Relaxed structures from a DFT study of these cases:
- HfCl4 adsorbed on a full inhibitor layer of tris(dimethylamino)(methyl)silane (bound by SiMe(NMe2)3 + H* → SiC5H15N2* + C2H7N; 1.4 per nm²) on amorphous SiO2 with 4.1 OH per nm²
- the reaction O-H* + HfCl4 → O-HfCl3* + HCl at a full inhibitor layer of tris(dimethylamino)(methyl)silane (bound by SiMe(NMe2)3 + H* → SiC5H15N2* + C2H7N; 1.4 per nm²) on amorphous SiO2 with 4.1 OH per nm²
- the reaction O-[C5H15N2Si]* + HfCl4 → O-HfCl3* + [C5H15N2Si]Cl at a full inhibitor layer of tris(dimethylamino)(methyl)silane (bound by SiMe(NMe2)3 + H* → SiC5H15N2* + C2H7N; 1.4 per nm²) on amorphous SiO2 with 4.1 OH per nm²
- HfCl4 adsorbed on a full inhibitor layer of tris(dimethylamino)(methyl)silane (bound by SiMe(NMe2)3 + H* → SiC5H15N2* + C2H7N; 1.4 per nm²), less one molecule per cell, on amorphous SiO2 with 4.1 OH per nm²
- the reaction O-H* + HfCl4 → O-HfCl3* + HCl at a full inhibitor layer of tris(dimethylamino)(methyl)silane (bound by SiMe(NMe2)3 + H* → SiC5H15N2* + C2H7N; 1.4 per nm²), less one molecule per cell, on amorphous SiO2 with 4.1 OH per nm²
- the reaction O-[C5H15N2Si]* + HfCl4 → O-HfCl3* + [C5H15N2Si]Cl at a full inhibitor layer of tris(dimethylamino)(methyl)silane (bound by SiMe(NMe2)3 + H* → SiC5H15N2* + C2H7N; 1.4 per nm²), less one molecule per cell, on amorphous SiO2 with 4.1 OH per nm²

They can include metastable forms and reference structures, such as a clean host or a free molecule. Learned potentials proposed many of the starting structures, and made any amorphous part.

A slab (C5Cl4H26HfN2O60Si30), relaxed in r2SCAN+rVV10 with the first 34 atoms held:
128
Lattice="12.0481 0 0 -0.1842 12.0409 0 0 0 27.5" pbc="T T F"
H 6.495 8.504 6
H 1.397 2.37 6.221
H 5.891 4.253 6.189
H 11.44 11.547 6.235
O 0.269 11.591 6.618
O 0.771 2.226 6.933
O 8.161 3.645 7.092
H 10.633 4.226 7.212
Si 6.606 3.958 7.436
Si 6.571 8.685 7.449
Si 0.771 0.764 7.654
O 7.192 10.182 7.743
H 2.94 4.14 7.884
Si 9.444 3.98 8.027
O 5.941 2.668 8.148
O 7.549 7.546 8.092
O 5.076 8.57 8.086
O 2.237 0.405 8.21
O 6.488 5.182 8.481
O 9.145 0.083 8.704
O 11.695 0.874 8.784
O 9.067 5.368 8.81
O 3.884 10.753 8.875
O 9.703 2.679 8.951
Si 7.654 6.183 8.968
Si 7.948 10.878 9
Si 3.326 0.06 9.347
Si 10.2 1.178 9.301
Si 4.285 9.267 9.312
O 8.806 9.659 9.647
O 2.968 8.441 9.835
O 6.863 11.426 10.101
O 5.329 9.28 10.562
O 2.308 11.819 10.685
Si 3.025 4.288 9.324
O 3.065 5.885 9.437
O 4.477 1.156 9.663
Si 5.368 2.508 9.66
O 4.382 3.73 9.999
O 1.803 3.586 10.13
O 7.336 6.408 10.545
Si 2.868 7.009 10.546
O 6.569 2.634 10.747
O 10.353 1.101 10.908
O 1.407 6.757 11.2
Si 9.179 9.489 11.219
O 10.651 10.045 11.497
O 11.758 3.25 11.578
O 4.132 7.03 11.576
Si 1.325 3.299 11.654
O 9.024 7.965 11.692
Si 7.092 11.498 11.717
O 9.07 3.176 11.803
Si 10.475 2.347 11.948
Si 4.979 8.389 11.912
O 7.956 0.873 12.022
Si 7.619 2.448 11.964
Si 7.695 7.079 11.966
Si 1.98 0.278 12.125
O 8.128 10.338 12.101
O 1.989 1.911 12.205
O 0.284 11.841 12.345
O 6.417 7.955 12.502
O 1.754 4.568 12.599
Si 1.173 6.095 12.662
Si 11.381 10.631 12.809
O 5.844 11.379 12.756
O 4.022 9.249 12.886
O 8.051 6.071 13.178
O 11.694 6.076 13.214
O 2.681 11.569 13.26
O 7.038 2.832 13.424
O 0.208 9.391 13.361
O 10.745 1.832 13.458
O 1.904 7.176 13.643
O 10.331 11.271 13.878
Si 3.328 10.245 13.953
Si 1.084 8.425 14.322
Si 5.866 11.422 14.406
Si 10.204 0.714 14.502
O 8.647 1.065 14.724
Si 8.391 6.559 14.699
H 7.744 8.824 14.723
Si 7.313 1.991 14.804
Si 11.435 6.231 14.833
O 8.417 8.146 14.901
O 2.258 9.415 14.863
O 7.084 10.489 14.93
O 4.471 10.8 14.939
O 6.119 0.895 14.963
H 0.861 2.053 14.992
H 2.585 1.66 15.09
O 9.871 6.071 15.139
H 2.036 3.338 15.238
O 0.013 7.686 15.299
C 1.798 2.303 15.488
O 0.227 5.046 15.532
O 7.304 5.772 15.648
H 7.575 10.803 15.709
H 1.188 11.65 15.834
O 10.951 0.782 15.937
H 7.302 3.962 15.855
O 7.329 3.006 16.044
H 4.267 2.518 16.414
H -0.061 4.642 16.357
H 7.181 6.152 16.522
H 2.732 11.83 16.702
C 1.671 11.578 16.807
H 1.599 10.553 17.159
Si 1.64 2.141 17.312
C 4.319 2.814 17.46
H 4.673 3.85 17.501
Cl 8.297 11.696 17.603
Hf 10.861 0.002 17.73
Cl 11.18 9.771 17.736
N 1.177 0.443 17.782
H 5.069 2.182 17.947
Cl -0.003 3.204 18.046
N 3.02 2.69 18.116
C 1.725 0.111 19.13
H 2.817 0.157 19.115
H 1.23 11.141 19.399
C 3.06 3.095 19.51
H 3.402 4.133 19.593
H 1.339 0.8 19.876
Cl 10.671 0.81 19.946
H 2.073 3.033 19.966
H 3.748 2.466 20.087

A slab (Cl3H11HfO60Si29), relaxed in r2SCAN+rVV10 with the first 34 atoms held:
104
Lattice="12.0481 0 0 -0.1842 12.0409 0 0 0 27.5" pbc="T T F"
H 6.495 8.504 6
H 1.397 2.37 6.221
H 5.891 4.253 6.189
H 11.44 11.547 6.235
O 0.269 11.591 6.618
O 0.771 2.226 6.933
O 8.161 3.645 7.092
H 10.633 4.226 7.212
Si 6.606 3.958 7.436
Si 6.571 8.685 7.449
Si 0.771 0.764 7.654
O 7.192 10.182 7.743
H 2.94 4.14 7.884
Si 9.444 3.98 8.027
O 5.941 2.668 8.148
O 7.549 7.546 8.092
O 5.076 8.57 8.086
O 2.237 0.405 8.21
O 6.488 5.182 8.481
O 9.145 0.083 8.704
O 11.695 0.874 8.784
O 9.067 5.368 8.81
O 3.884 10.753 8.875
O 9.703 2.679 8.951
Si 7.654 6.183 8.968
Si 7.948 10.878 9
Si 3.326 0.06 9.347
Si 10.2 1.178 9.301
Si 4.285 9.267 9.312
O 8.806 9.659 9.647
O 2.968 8.441 9.835
O 6.863 11.426 10.101
O 5.329 9.28 10.562
O 2.308 11.819 10.685
Si 3.025 4.29 9.323
O 3.035 5.887 9.445
O 4.471 1.162 9.659
Si 5.364 2.511 9.663
O 4.39 3.745 9.991
O 1.815 3.566 10.122
O 7.341 6.411 10.545
Si 2.858 7.013 10.556
O 6.54 2.617 10.783
O 10.364 1.108 10.902
O 1.405 6.768 11.236
Si 9.17 9.495 11.226
O 11.761 3.285 11.546
O 10.64 10.053 11.524
Si 1.332 3.298 11.648
O 4.131 7.029 11.574
O 9.055 3.209 11.708
O 9.017 7.973 11.705
Si 7.086 11.514 11.711
Si 10.462 2.397 11.886
Si 4.974 8.389 11.915
O 7.982 0.876 12.033
Si 7.633 2.453 11.965
Si 7.692 7.077 11.971
Si 1.992 0.269 12.135
O 8.119 10.35 12.109
O 1.966 1.901 12.203
O 0.303 11.812 12.378
O 6.412 7.95 12.504
O 1.78 4.56 12.591
Si 1.195 6.081 12.695
O 5.825 11.42 12.728
Si 11.387 10.614 12.838
O 4.018 9.24 12.897
O 8.053 6.062 13.175
O 11.728 6.011 13.279
O 2.711 11.563 13.253
O 10.67 1.892 13.398
O 0.162 9.349 13.41
O 7.165 2.828 13.467
O 1.913 7.175 13.674
O 10.346 11.292 13.909
Si 3.334 10.245 13.97
Si 1.087 8.415 14.364
Si 5.868 11.425 14.384
Si 10.267 0.766 14.469
Si 8.37 6.518 14.711
O 8.714 0.986 14.847
Si 7.386 1.962 14.842
H 7.577 8.712 14.816
H 7.963 10.795 14.834
O 6.173 0.89 14.935
Si 11.445 6.2 14.886
O 2.243 9.438 14.877
O 7.064 10.46 14.92
O 4.507 10.771 14.939
O 8.32 8.103 14.95
O 9.868 6.096 15.14
O 0.042 7.649 15.357
Cl 2.407 2.1 15.594
O 0.158 4.975 15.626
O 7.304 5.683 15.639
O 11.202 0.985 15.775
H 7.347 3.914 15.908
O 7.432 2.959 16.089
H 7.111 6.074 16.495
H 0.162 4.926 16.586
Hf 0.612 1.461 16.894
Cl 1.016 11.599 18.059
Cl -0.013 3.142 18.387
